Relaxed structures from a DFT study of a Si dangling bond (backed by three Si) near the interface of SiO2 on Si(001) (model 3)

They can include metastable forms and reference structures, such as a clean host or a free molecule. Learned potentials proposed many of the starting structures, and made any amorphous part.

A periodic cell (H5O69Si133, net moment 1 μB), relaxed in HSE06:
207
Lattice="10.8886 0 0 0 10.8886 0 0.5359 0.1607 30.0152" pbc="T T T"
O 2.823 8.183 0.175
O 8.322 2.7 0.274
Si 4.413 4.124 0.644
Si 1.673 7.093 0.631
Si 3.94 9.304 0.645
Si 1.3 1.266 0.723
Si 9.152 9.088 0.749
Si 7.253 1.557 0.792
Si 9.437 3.766 0.856
Si 7.483 7.359 0.866
Si 2.833 5.409 1.872
Si 2.83 0.014 1.99
Si 8.329 5.492 2.017
Si 0.095 8.194 1.981
Si 5.579 8.188 1.958
Si 5.673 2.765 2.064
Si 8.305 10.831 2.101
Si 0.059 2.603 2.179
Si 4.228 1.377 3.337
Si 1.498 4.075 3.331
Si 4.227 6.754 3.286
Si 6.978 4.144 3.425
Si 9.723 6.784 3.394
Si 6.851 9.549 3.411
Si 1.456 9.553 3.363
Si 9.639 1.254 3.521
Si 2.855 8.145 4.649
Si 2.861 2.729 4.702
Si 0.176 5.422 4.746
Si 5.562 5.46 4.741
Si 8.284 8.157 4.696
Si 5.539 0.033 4.765
Si 8.3 2.72 4.767
Si 0.147 10.838 4.826
Si 1.506 1.368 6.097
Si 6.92 1.38 6.115
Si 4.211 4.085 6.086
Si 9.686 4.067 6.1
Si 1.527 6.804 6.077
Si 6.936 6.816 6.09
Si 4.181 9.513 6.065
Si 9.631 9.486 6.116
Si 8.303 5.433 7.428
Si 0.133 8.136 7.437
Si 5.562 8.18 7.438
Si 2.843 10.877 7.441
Si 0.142 2.709 7.467
Si 5.567 2.739 7.456
Si 2.866 5.449 7.455
Si 8.288 10.889 7.455
Si 4.202 1.366 8.782
Si 9.653 1.354 8.827
Si 1.506 4.075 8.807
Si 6.947 4.088 8.809
Si 4.223 6.815 8.823
Si 9.669 6.777 8.792
Si 1.474 9.517 8.796
Si 6.911 9.543 8.809
Si 8.288 8.145 10.112
Si 2.872 2.72 10.163
Si 8.289 2.724 10.187
Si 5.598 5.449 10.168
Si 11.026 5.419 10.153
Si 2.839 8.179 10.169
Si 5.546 10.925 10.152
Si 11.017 10.869 10.17
Si 1.516 1.347 11.507
Si 6.875 1.393 11.54
Si 4.245 4.083 11.526
Si 9.673 4.084 11.536
Si 1.499 6.768 11.512
Si 6.961 6.81 11.524
Si 9.623 9.489 11.482
Si 4.186 9.583 11.514
Si 11.056 2.704 12.844
Si 10.957 8.086 12.821
Si 5.575 8.217 12.801
Si 8.213 10.834 12.797
Si 2.908 5.446 12.878
Si 8.318 5.449 12.907
Si 2.848 10.92 12.937
Si 5.559 2.77 12.975
Si 9.598 1.309 14.05
Si 1.428 9.435 14.118
Si 1.558 4.051 14.207
Si 4.277 6.888 14.191
Si 6.88 9.518 14.239
Si 6.963 4.159 14.328
Si 9.655 6.79 14.315
Si 4.196 1.407 14.367
Si 10.874 10.747 15.372
Si 8.374 2.673 15.503
Si 2.814 8.172 15.507
Si 11.1 5.389 15.561
Si 5.758 5.758 15.639
Si 8.244 8.181 15.627
Si 3.033 2.969 15.74
Si 5.579 10.899 15.657
O 1.044 0.865 16.113
Si 10.103 3.649 16.748
Si 4.207 4.625 16.846
Si 7.262 1.152 16.9
Si 1.783 6.557 16.869
Si 4.005 9.628 16.874
Si 9.386 9.749 16.877
Si 0.808 2.011 17.23
O 2.323 2.603 17.226
Si 6.901 7.126 17.251
O 3.004 5.604 17.401
O 8.339 10.906 17.405
H 3.095 10.562 17.591
O 5.009 4.006 18.118
H 9.689 4.044 18.106
O 6.747 2.004 18.193
O 1.054 7.198 18.175
O 9.981 8.985 18.199
Si 5.373 8.539 18.379
O 11.179 1.256 18.561
Si 6.3 3.404 18.864
O 7.544 4.453 18.895
O 9.545 6.441 18.945
Si 10.605 7.676 18.929
Si 7.974 6.015 19.127
O 5.983 9.818 19.233
O 4.768 7.522 19.527
Si 10.907 1.246 20.147
O 5.827 3.119 20.365
O 11.037 8.133 20.418
O 9.321 1.183 20.519
O 4.662 0.786 20.742
O 0.657 2.601 20.712
O 7.714 6.3 20.719
Si 5.648 10.4 20.712
O 0.687 10.774 20.733
O 3.247 2.948 21.02
Si 4.566 7.672 21.132
Si 4.712 2.332 21.22
O 1.596 4.957 21.426
Si 10.923 9.433 21.37
O 7.033 10.886 21.362
O 3.046 7.254 21.478
O 4.912 9.207 21.531
Si 8.588 0.241 21.627
Si 1.783 3.339 21.59
O 9.344 9.701 21.619
O 5.532 6.705 21.981
Si 7.015 6.107 22.173
Si 2.338 6.076 22.326
O 6.956 4.554 22.643
O 5.216 2.502 22.749
O 0.768 9.161 22.772
O 8.744 0.925 23.072
O 1.538 2.82 23.094
O 3.482 5.261 23.127
O 1.354 6.707 23.43
O 7.742 6.94 23.359
Si 6.19 3.482 23.594
H 1.964 3.254 23.837
Si 0.668 8.069 23.953
O 10.033 7.734 24.28
O 7.208 2.554 24.431
Si 8.093 1.205 24.513
O 5.308 4.309 24.671
Si 3.917 5.113 24.662
Si 8.59 7.211 24.709
O 7.187 10.811 24.956
O 2.716 4.238 25.324
O 4.081 6.557 25.345
O 1.37 8.642 25.269
O 9.321 1.462 25.531
O 8.721 5.82 25.543
O 7.952 8.367 25.656
O 5.441 8.825 25.749
Si 6.885 9.553 25.939
H 2.849 10.6 25.88
O 0.761 2.697 26.203
Si 4.549 7.652 26.441
Si 2.15 9.437 26.437
Si 2.046 3.574 26.635
Si 10.152 2.244 26.665
O 9.35 3.619 27.012
Si 8.986 5.206 27.017
O 3.24 8.383 27.054
O 3.167 2.64 27.318
O 5.373 4.145 27.445
O 6.928 10.168 27.445
O 1.655 4.763 27.641
O 5.401 6.83 27.558
O 1.094 9.959 27.551
O 10.224 6.028 27.689
O 5.388 1.442 27.773
O 10.341 1.178 27.878
O 7.644 5.432 27.887
Si 4.606 2.831 28.022
Si 6.054 5.46 28.13
Si 6.159 0.219 28.516
Si 0.592 5.522 28.584
Si 11.024 10.761 28.575
O 9.929 9.73 29.193
O 1.391 6.712 29.323
O 5.106 10.185 29.329
O 7.22 0.911 29.508
O 4.415 3.143 29.6
O 10.89 4.462 29.638
O 5.782 5.369 29.731
H 2.399 2.357 29.759
O 0.961 0.341 29.878

A periodic cell (H5O69Si133, charge -1), relaxed in HSE06:
207
Lattice="10.8886 0 0 0 10.8886 0 0.5359 0.1607 30.0152" pbc="T T T"
O 2.831 8.176 0.193
O 8.322 2.701 0.296
Si 1.674 7.092 0.65
Si 7.42 7.295 0.55
Si 4.413 4.096 0.667
Si 3.974 9.276 0.677
Si 1.309 1.279 0.756
Si 7.263 1.551 0.819
Si 9.084 9.017 0.761
Si 9.41 3.797 0.891
Si 2.841 5.405 1.887
Si 5.667 8.146 1.915
Si 8.287 5.575 1.965
Si 0.081 8.194 1.981
Si 2.845 10.894 2.002
Si 5.688 2.762 2.093
Si 8.314 10.811 2.109
Si 0.042 2.61 2.198
Si 1.501 4.072 3.343
Si 4.259 6.772 3.267
Si 4.236 1.372 3.354
Si 7.009 4.175 3.41
Si 9.717 6.766 3.378
Si 1.457 9.543 3.362
Si 6.84 9.539 3.4
Si 9.628 1.249 3.531
Si 2.87 8.143 4.641
Si 2.867 2.727 4.71
Si 0.181 5.43 4.746
Si 5.57 5.463 4.732
Si 8.288 8.154 4.676
Si 5.555 0.032 4.771
Si 8.302 2.732 4.767
Si 0.151 10.834 4.824
Si 1.51 1.363 6.099
Si 6.926 1.388 6.118
Si 4.221 4.09 6.084
Si 9.696 4.07 6.101
Si 1.54 6.806 6.073
Si 6.945 6.819 6.082
Si 4.189 9.513 6.064
Si 9.631 9.479 6.107
Si 8.31 5.436 7.426
Si 0.14 8.136 7.431
Si 5.571 8.178 7.435
Si 2.85 10.874 7.441
Si 8.295 10.889 7.45
Si 0.147 2.708 7.467
Si 5.574 2.743 7.459
Si 2.876 5.451 7.454
Si 4.208 1.366 8.781
Si 9.659 1.351 8.827
Si 1.514 4.074 8.805
Si 6.954 4.091 8.809
Si 4.233 6.814 8.822
Si 9.676 6.778 8.79
Si 1.478 9.515 8.795
Si 6.919 9.543 8.806
Si 8.295 8.145 10.113
Si 2.879 2.719 10.163
Si 8.294 2.723 10.185
Si 11.032 5.418 10.151
Si 5.606 5.45 10.17
Si 2.845 8.177 10.168
Si 5.553 10.924 10.15
Si 11.023 10.868 10.171
Si 1.522 1.346 11.507
Si 6.882 1.39 11.541
Si 4.252 4.082 11.526
Si 9.68 4.082 11.535
Si 1.505 6.766 11.511
Si 6.969 6.81 11.526
Si 9.63 9.487 11.484
Si 4.192 9.581 11.512
Si 11.062 2.701 12.844
Si 10.963 8.083 12.823
Si 5.58 8.215 12.802
Si 8.22 10.832 12.8
Si 2.915 5.443 12.879
Si 8.325 5.447 12.908
Si 2.854 10.917 12.937
Si 5.565 2.767 12.976
Si 9.606 1.307 14.053
Si 1.435 9.433 14.12
Si 1.565 4.047 14.208
Si 4.284 6.885 14.192
Si 6.885 9.516 14.242
Si 6.969 4.156 14.329
Si 9.661 6.786 14.316
Si 4.202 1.403 14.37
Si 10.879 10.743 15.375
Si 8.38 2.669 15.506
Si 2.819 8.168 15.509
Si 11.106 5.385 15.562
Si 5.764 5.753 15.641
Si 8.246 8.175 15.631
Si 3.038 2.965 15.741
Si 5.584 10.895 15.661
O 1.047 0.852 16.132
Si 10.109 3.645 16.75
Si 4.213 4.62 16.846
Si 7.269 1.147 16.902
Si 1.789 6.552 16.869
Si 4.011 9.62 16.879
Si 9.389 9.743 16.877
Si 0.813 2.009 17.236
O 2.328 2.6 17.23
Si 6.905 7.119 17.257
O 3.01 5.6 17.406
O 8.345 10.901 17.411
H 3.104 10.552 17.602
O 5.014 4 18.121
H 9.697 4.04 18.109
O 6.753 1.998 18.198
O 1.059 7.191 18.177
O 9.987 8.98 18.201
Si 5.375 8.528 18.385
O 11.187 1.264 18.576
Si 6.304 3.397 18.868
O 7.548 4.447 18.902
O 9.55 6.435 18.949
Si 10.611 7.67 18.93
Si 7.979 6.01 19.134
O 5.985 9.806 19.241
O 4.77 7.513 19.536
Si 10.915 1.241 20.161
O 5.83 3.108 20.368
O 11.047 8.125 20.418
O 9.329 1.175 20.532
O 0.666 2.59 20.738
O 7.724 6.29 20.727
Si 5.655 10.387 20.722
O 0.695 10.764 20.736
O 4.671 0.774 20.755
O 3.256 2.935 21.034
Si 4.574 7.656 21.143
Si 4.722 2.322 21.231
O 1.605 4.945 21.448
Si 10.934 9.423 21.375
O 7.043 10.872 21.364
O 3.056 7.237 21.495
O 4.92 9.193 21.54
Si 8.597 0.229 21.638
Si 1.795 3.328 21.614
O 9.354 9.69 21.621
O 5.543 6.689 21.985
Si 7.028 6.095 22.185
Si 2.347 6.063 22.351
O 6.971 4.54 22.648
O 5.231 2.492 22.756
O 0.783 9.151 22.772
O 8.749 0.908 23.082
O 1.558 2.805 23.116
O 3.486 5.245 23.151
O 1.357 6.702 23.443
O 7.753 6.931 23.366
Si 6.206 3.471 23.607
H 1.973 3.238 23.867
Si 0.675 8.069 23.965
O 10.035 7.744 24.275
O 7.223 2.539 24.436
Si 8.103 1.185 24.53
O 5.325 4.302 24.677
Si 3.928 5.098 24.689
Si 8.601 7.205 24.722
O 7.192 10.794 24.964
O 2.736 4.216 25.349
O 1.381 8.645 25.273
O 4.089 6.551 25.351
O 9.338 1.437 25.534
O 8.75 5.812 25.54
O 7.956 8.359 25.663
O 5.448 8.813 25.768
H 2.857 10.588 25.908
Si 6.891 9.544 25.965
O 0.777 2.674 26.197
Si 4.555 7.638 26.461
Si 2.151 9.428 26.462
Si 10.17 2.222 26.672
Si 2.05 3.552 26.661
O 9.37 3.599 26.994
Si 8.995 5.182 27.019
O 3.24 8.365 27.063
O 3.159 2.61 27.347
O 5.334 4.134 27.452
O 6.937 10.171 27.458
O 5.401 6.808 27.566
O 1.087 9.939 27.562
O 1.646 4.742 27.655
O 10.227 6.006 27.694
O 5.393 1.425 27.776
O 7.625 5.357 27.84
O 10.354 1.163 27.885
Si 4.603 2.807 28.046
Si 6.05 5.435 28.144
Si 6.164 0.21 28.542
Si 0.588 5.509 28.609
Si 11.034 10.752 28.606
O 9.942 9.743 29.23
O 1.403 6.698 29.331
O 5.107 10.176 29.344
O 7.217 0.92 29.526
O 4.431 3.1 29.625
O 10.885 4.452 29.659
O 5.771 5.327 29.735
H 2.402 2.405 29.823
O 1.015 0.36 29.862

A periodic cell (H11O138Si266, charge +1), relaxed in HSE06:
415
Lattice="10.8886 10.8886 0 -10.8886 10.8886 0 0.5359 0.1607 30.0152" pbc="T T T"
O -8.053 8.189 0.172
O 2.821 8.186 0.171
O -2.561 2.703 0.264
O -2.565 13.601 0.277
Si 1.657 7.098 0.62
Si -6.934 9.31 0.643
Si 3.908 9.334 0.62
Si -6.474 15.034 0.644
Si 4.413 14.994 0.624
Si 1.694 17.978 0.616
Si -1.738 9.103 0.749
Si -9.598 12.14 0.706
Si 1.294 12.16 0.712
Si -1.447 3.774 0.845
Si -3.421 7.37 0.787
Si -3.631 12.444 0.788
Si 7.251 12.457 0.772
Si -1.42 14.632 0.841
Si -1.664 20.041 0.766
Si -3.353 18.309 1.187
Si 2.82 5.416 1.866
Si 2.849 16.298 1.862
Si -2.559 5.512 1.99
Si -5.294 8.202 1.958
Si 0.089 8.205 1.981
Si 5.509 8.199 1.991
Si -8.056 10.905 1.98
Si 2.82 10.914 1.993
Si 0.129 19.087 1.986
Si -2.58 10.838 2.11
Si 8.317 10.861 2.103
Si -5.223 13.646 2.052
Si 5.678 13.654 2.058
Si -2.549 16.319 2.068
Si 0.072 2.614 2.163
Si 0.07 13.487 2.192
Si 1.496 4.08 3.329
Si 4.195 6.736 3.31
Si -6.65 6.76 3.275
Si -6.665 12.266 3.333
Si 4.233 12.269 3.326
Si 1.51 14.969 3.32
Si -3.907 4.158 3.405
Si -1.168 6.784 3.388
Si -9.417 9.566 3.369
Si -4.039 9.561 3.42
Si 1.452 9.555 3.361
Si 6.886 9.55 3.413
Si -1.158 17.703 3.405
Si -1.25 12.145 3.528
Si 9.659 12.163 3.521
Si -3.939 15 3.451
Si -8.025 8.142 4.649
Si 0.167 5.424 4.742
Si -5.323 5.464 4.734
Si 2.84 8.149 4.665
Si -2.603 8.162 4.699
Si -8.029 13.621 4.702
Si 2.865 13.618 4.703
Si 0.176 16.296 4.746
Si -2.594 19.053 4.73
Si -2.59 2.733 4.756
Si 0.149 10.84 4.83
Si -5.355 10.923 4.768
Si 5.527 10.915 4.761
Si -2.591 13.597 4.786
Si -5.335 16.348 4.755
Si 0.153 21.733 4.827
Si -1.204 4.069 6.1
Si -3.953 6.818 6.088
Si 1.514 6.8 6.081
Si -6.709 9.514 6.068
Si -1.256 9.488 6.118
Si 4.179 9.507 6.069
Si -9.38 12.261 6.1
Si -3.978 12.261 6.127
Si 1.508 12.258 6.096
Si 6.926 12.266 6.1
Si -6.684 14.971 6.095
Si -1.207 14.954 6.106
Si 4.216 14.978 6.079
Si -3.958 17.702 6.099
Si 1.523 17.697 6.069
Si -1.244 20.39 6.131
Si -2.587 5.435 7.429
Si 0.129 8.137 7.444
Si -5.327 8.18 7.44
Si 5.561 8.182 7.448
Si -8.046 10.878 7.445
Si 2.844 10.88 7.445
Si 5.567 13.623 7.449
Si -2.584 16.323 7.437
Si 0.138 19.024 7.444
Si 0.14 2.712 7.47
Si 2.861 5.451 7.462
Si -2.602 10.885 7.463
Si 8.287 10.896 7.462
Si -5.324 13.628 7.465
Si 0.144 13.597 7.471
Si 2.863 16.335 7.451
Si 1.503 4.075 8.812
Si -1.223 6.776 8.795
Si 4.22 6.815 8.827
Si -3.979 9.54 8.814
Si 1.474 9.517 8.796
Si 6.912 9.546 8.813
Si -1.238 12.243 8.829
Si 9.653 12.248 8.831
Si -6.689 12.254 8.787
Si 4.204 12.256 8.782
Si -3.944 14.977 8.813
Si 1.506 14.965 8.809
Si 6.947 14.972 8.803
Si -1.218 17.668 8.796
Si 4.219 17.704 8.819
Si 1.476 20.407 8.8
Si -2.603 8.143 10.119
Si -2.6 19.035 10.119
Si 0.135 5.421 10.16
Si 2.838 8.18 10.176
Si -5.343 10.926 10.158
Si 0.129 10.87 10.171
Si 5.546 10.928 10.158
Si -8.018 13.608 10.169
Si -2.6 13.615 10.192
Si 2.874 13.609 10.166
Si 8.287 13.616 10.192
Si -5.291 16.339 10.173
Si 0.138 16.309 10.159
Si 5.595 16.334 10.164
Si 2.839 19.067 10.175
Si 0.127 21.758 10.173
Si -1.218 4.085 11.54
Si -3.931 6.805 11.524
Si 1.498 6.769 11.517
Si -1.265 9.49 11.483
Si 9.624 9.491 11.486
Si -6.704 9.583 11.516
Si 4.185 9.585 11.516
Si -9.375 12.235 11.509
Si 1.516 12.236 11.506
Si -4.015 12.284 11.544
Si 6.874 12.285 11.545
Si -6.645 14.971 11.528
Si -1.217 14.974 11.539
Si 4.245 14.972 11.526
Si -3.928 17.699 11.527
Si 1.499 17.658 11.517
Si 0.165 2.701 12.848
Si 0.069 8.088 12.827
Si -5.317 8.214 12.804
Si 5.573 8.217 12.806
Si -2.675 10.836 12.799
Si 8.213 10.837 12.801
Si 0.167 13.591 12.845
Si 0.07 18.977 12.828
Si -2.573 5.449 12.913
Si 2.907 5.443 12.885
Si -8.043 10.919 12.94
Si 2.846 10.921 12.94
Si -2.571 16.338 12.912
Si 2.908 16.331 12.884
Si -5.332 13.661 12.983
Si 5.557 13.662 12.983
Si 1.431 9.437 14.121
Si -1.29 12.198 14.051
Si 9.598 12.197 14.054
Si 1.432 20.325 14.124
Si 1.557 4.046 14.212
Si 4.275 6.886 14.193
Si -4.009 9.52 14.237
Si 6.88 9.521 14.24
Si 1.558 14.935 14.21
Si 4.274 17.775 14.194
Si -1.234 6.79 14.316
Si -3.927 15.048 14.331
Si 6.962 15.047 14.334
Si -1.233 17.679 14.316
Si -6.696 12.295 14.37
Si 4.192 12.296 14.37
Si -0.009 10.754 15.377
Si 10.879 10.752 15.379
Si 2.814 8.173 15.511
Si -2.512 13.56 15.506
Si 8.377 13.559 15.509
Si 2.816 19.062 15.514
Si 0.212 5.387 15.565
Si -5.13 5.762 15.645
Si 5.759 5.762 15.644
Si -2.643 8.188 15.63
Si 8.246 8.187 15.631
Si 0.213 16.277 15.563
Si 3.032 2.968 15.749
Si -5.31 10.899 15.659
Si 5.578 10.901 15.661
Si 3.031 13.858 15.749
O 1.051 0.884 16.097
O 1.05 11.774 16.096
Si -0.785 3.649 16.756
Si -0.787 14.54 16.752
Si 4.207 4.63 16.852
Si 1.781 6.561 16.87
Si -6.882 9.632 16.879
Si 4.003 9.632 16.875
Si -1.5 9.756 16.883
Si 9.388 9.755 16.886
Si -3.628 12.043 16.9
Si 7.26 12.043 16.903
Si 4.206 15.518 16.853
Si 1.781 17.448 16.871
Si 0.811 2.014 17.233
O 2.326 2.607 17.237
Si 0.808 12.905 17.23
O 2.323 13.497 17.237
Si -3.987 7.133 17.252
Si 6.902 7.131 17.252
O 3.001 5.607 17.403
O -2.549 10.911 17.406
O 8.339 10.91 17.408
O 3.001 16.495 17.405
H -7.796 10.57 17.586
H 3.09 10.568 17.585
H -1.2 4.045 18.112
O -5.883 14.899 18.125
H -1.204 14.937 18.108
O 5.006 14.897 18.124
O 1.054 7.206 18.173
O -0.909 8.991 18.204
O -4.146 12.897 18.189
O 6.744 12.897 18.193
O 1.05 18.091 18.173
O -0.91 19.877 18.207
Si -5.514 8.543 18.385
Si 5.371 8.542 18.379
O 0.294 1.241 18.553
O 0.284 12.135 18.55
O -3.346 4.458 18.891
O -1.342 6.443 18.941
Si -0.283 7.68 18.931
Si -4.59 14.295 18.867
Si 6.3 14.297 18.867
O -3.348 15.345 18.897
O -1.345 17.332 18.948
Si -0.284 18.566 18.934
Si -2.912 6.019 19.123
Si -2.916 16.906 19.129
O -4.904 9.821 19.238
O 5.978 9.823 19.23
O -6.117 7.525 19.531
O 4.768 7.524 19.525
Si 0.018 1.241 20.14
Si 0.021 12.135 20.139
O 0.148 8.134 20.42
O -5.06 14.002 20.367
O 5.833 14.012 20.369
O 0.152 19.021 20.421
O -1.563 12.077 20.52
O 9.32 12.067 20.508
O 0.653 2.603 20.696
O -3.174 6.306 20.714
Si -5.236 10.401 20.719
Si 5.644 10.404 20.711
O -10.201 10.775 20.738
O 0.691 10.776 20.727
O -6.228 11.671 20.75
O 4.662 11.681 20.743
O 0.667 13.492 20.691
O -3.179 17.191 20.72
O -7.645 13.837 21.008
O 3.254 13.846 21.027
Si -6.318 7.671 21.137
Si 4.561 7.676 21.129
Si -6.182 13.22 21.218
Si 4.717 13.226 21.222
O 1.595 4.957 21.421
Si 0.039 9.438 21.368
O -3.852 10.893 21.365
O 7.031 10.884 21.359
O 1.594 15.85 21.422
Si 0.035 20.322 21.372
O 3.04 7.258 21.472
O -5.966 9.204 21.538
O 4.905 9.212 21.528
O 3.05 18.144 21.484
Si 1.779 3.338 21.576
O -1.539 9.708 21.624
O 9.343 9.7 21.619
Si -2.296 11.136 21.628
Si 8.588 11.128 21.617
Si 1.782 14.231 21.581
O -5.354 6.699 21.983
O 5.527 6.712 21.981
Si -3.868 6.108 22.169
Si -3.881 16.997 22.171
Si 2.334 6.079 22.319
Si 2.339 16.963 22.325
O -3.917 4.556 22.641
O -3.942 15.445 22.643
O 0.778 9.168 22.768
O -5.689 13.398 22.751
O 5.227 13.392 22.752
O 0.764 20.048 22.777
O 1.534 2.816 23.081
O 3.484 5.273 23.121
O -2.14 11.822 23.075
O 8.743 11.817 23.061
O 1.524 13.71 23.084
O 3.479 16.138 23.124
O 1.349 6.709 23.425
O -3.14 6.947 23.351
O 1.361 17.595 23.435
O -3.152 17.827 23.359
Si -4.71 14.373 23.592
Si 6.203 14.374 23.591
H 1.965 3.249 23.82
H 1.963 14.135 23.824
Si 0.672 8.076 23.945
Si 0.667 18.953 23.953
O -0.853 7.755 24.28
O -0.854 18.608 24.283
O -3.695 13.441 24.429
O 7.22 13.448 24.435
Si -2.805 12.096 24.509
Si 8.098 12.094 24.502
Si 3.914 5.12 24.655
Si -2.292 7.217 24.7
O -5.586 15.201 24.675
O 5.322 15.207 24.666
Si 3.923 15.996 24.656
Si -2.302 18.098 24.705
O -3.704 10.807 24.947
O 7.186 10.816 24.95
O 2.709 4.243 25.308
O 1.38 8.641 25.265
O 2.733 15.111 25.326
O 4.074 17.445 25.336
O 1.36 19.528 25.277
O 4.078 6.557 25.356
O -2.146 5.819 25.523
O 9.331 12.333 25.52
O -1.59 12.36 25.543
O -2.181 16.711 25.552
O -2.94 8.361 25.658
O 7.954 8.37 25.653
O -5.449 8.823 25.747
O 5.442 8.828 25.745
Si -4.004 9.551 25.931
Si 6.887 9.555 25.927
H -8.047 10.599 25.884
H 2.848 10.61 25.877
O 0.783 2.666 26.2
O 0.739 13.606 26.191
Si -6.34 7.646 26.431
Si 4.548 7.659 26.441
Si -8.738 9.43 26.436
Si 2.151 9.444 26.43
Si -0.721 2.227 26.647
Si 2.048 3.577 26.619
Si 2.039 14.456 26.625
Si -0.752 13.145 26.665
O -1.509 3.608 26.99
Si -1.905 5.186 26.99
O -1.552 14.519 27.033
Si -1.904 16.108 27.025
O -7.646 8.378 27.052
O 3.244 8.398 27.058
O 3.13 13.496 27.326
O -7.704 13.556 27.31
O -3.962 10.176 27.436
O 6.933 10.165 27.439
O 5.313 15.024 27.425
O -5.49 6.818 27.547
O 1.091 9.964 27.544
O -5.481 15.045 27.458
O 1.635 4.77 27.614
O 5.403 6.846 27.568
O 1.663 15.65 27.637
O 1.104 20.833 27.569
O -0.696 6.023 27.704
O -0.656 16.929 27.688
O -3.274 5.357 27.825
O -5.495 12.348 27.789
O 5.377 12.323 27.757
O 10.34 12.05 27.87
O -0.544 12.082 27.881
O -3.226 16.37 27.923
Si -6.273 13.74 28.023
Si 4.575 13.701 28.012
Si 6.034 16.322 28.099
Si -4.823 16.369 28.139
Si -4.721 11.115 28.509
Si 6.162 11.112 28.496
Si 0.581 5.523 28.569
Si 11.017 10.748 28.567
Si 0.134 10.768 28.565
Si 0.605 16.421 28.569
O -0.961 9.743 29.192
O 9.916 9.702 29.185
O 1.386 6.714 29.31
O -5.772 10.195 29.33
O 5.113 10.185 29.32
O 1.402 17.61 29.313
H -3.172 7.278 29.374
O -3.652 11.801 29.502
O 7.219 11.804 29.495
O 0.019 4.457 29.634
O 4.407 14.004 29.596
O -6.489 14.067 29.598
O 0.009 15.373 29.639
H 2.389 2.297 29.7
O 5.782 16.228 29.706
O -5.09 16.285 29.747
H 2.381 13.266 29.758
O -9.981 11.205 29.909
O 0.964 11.23 29.871
